Relaxed point defects in CaLu2O4 (Pnma)

Each is one defect in a periodic cell, named by the atoms that it adds and removes. Nearby atoms may have rearranged, and its site needn't be the most stable one. Unless it was free, the lattice is the bulk crystal's, which may come from another functional.

One interstitial Mg atom (Ca12Lu24MgO48, net moment 2 μB), relaxed in r2SCAN with the lattice free:
85
Lattice="9.6307 0 0.0498 9.6307 9.9395 0.0499 19.3225 0 11.7403" pbc="T T T"
O 10.895 2.483 0.184
O 11.013 5.808 0.167
O 11.013 9.097 0.167
O 13.744 2.483 1.181
O 13.697 5.838 1.213
O 13.697 9.067 1.213
Lu 8.916 2.483 1.286
Lu 8.943 5.79 1.286
Lu 18.574 9.115 1.336
Lu 5.605 0.843 1.373
Lu 15.236 4.122 1.422
Lu 15.23 7.452 1.412
Ca 12.003 0.872 1.742
Ca 12.003 4.093 1.742
Ca 11.98 7.452 1.826
O 6.922 2.483 2.12
O 16.578 5.803 2.168
O 16.578 9.102 2.168
O 9.637 0.83 2.466
O 9.637 4.136 2.466
O 19.234 7.452 2.554
O 14.526 0.846 3.48
O 14.526 4.119 3.48
O 14.565 7.452 3.501
O 11.74 2.483 3.793
O 21.365 5.808 3.82
O 21.365 9.097 3.82
Ca 16.972 7.452 4.001
Ca 16.833 0.834 4.19
Ca 16.833 4.131 4.19
Lu 10.421 0.827 4.525
Lu 13.76 2.483 4.626
Lu 20.051 4.138 4.575
Lu 13.758 5.779 4.553
Lu 20.082 7.452 4.635
Lu 23.388 9.126 4.602
O 18.53 2.483 4.929
O 18.565 5.81 4.946
O 18.565 9.095 4.946
O 15.805 5.734 5.628
O 15.762 2.483 5.747
O 25.436 9.171 5.678
O 13.225 0.817 6.123
O 22.882 7.452 6.127
O 22.855 4.148 6.173
O 19.994 0.835 6.797
O 19.994 4.13 6.797
O 20.043 7.452 6.842
Lu 24.997 7.452 6.867
Lu 15.176 0.843 7.24
Lu 18.472 2.483 7.177
Lu 18.521 5.788 7.198
Lu 28.152 9.117 7.248
Lu 24.807 4.122 7.29
Ca 21.755 5.747 7.623
Ca 21.755 9.158 7.623
Ca 21.685 2.483 7.664
O 17.213 0.811 8.034
O 26.84 7.452 8.019
O 26.843 4.154 8.084
O 24.198 5.877 8.375
O 24.198 9.028 8.375
O 24.261 2.483 8.557
O 19.328 2.483 9.185
O 28.981 5.796 9.259
Mg 23.962 7.452 9.299
O 28.981 9.109 9.259
O 21.972 0.847 9.397
O 21.972 4.118 9.397
O 31.727 7.452 9.734
Ca 26.417 2.483 10.003
Ca 26.527 5.751 10.069
Ca 26.527 9.154 10.069
Lu 20.011 0.851 10.373
Lu 29.641 4.114 10.423
Lu 29.647 7.452 10.426
Lu 23.17 2.483 10.59
O 24.779 0.793 10.89
O 24.779 4.172 10.89
Lu 32.633 5.501 10.853
Lu 32.633 9.404 10.853
O 34.528 7.452 10.959
O 27.661 0.809 11.526
O 27.661 4.156 11.526
O 27.719 7.452 11.533
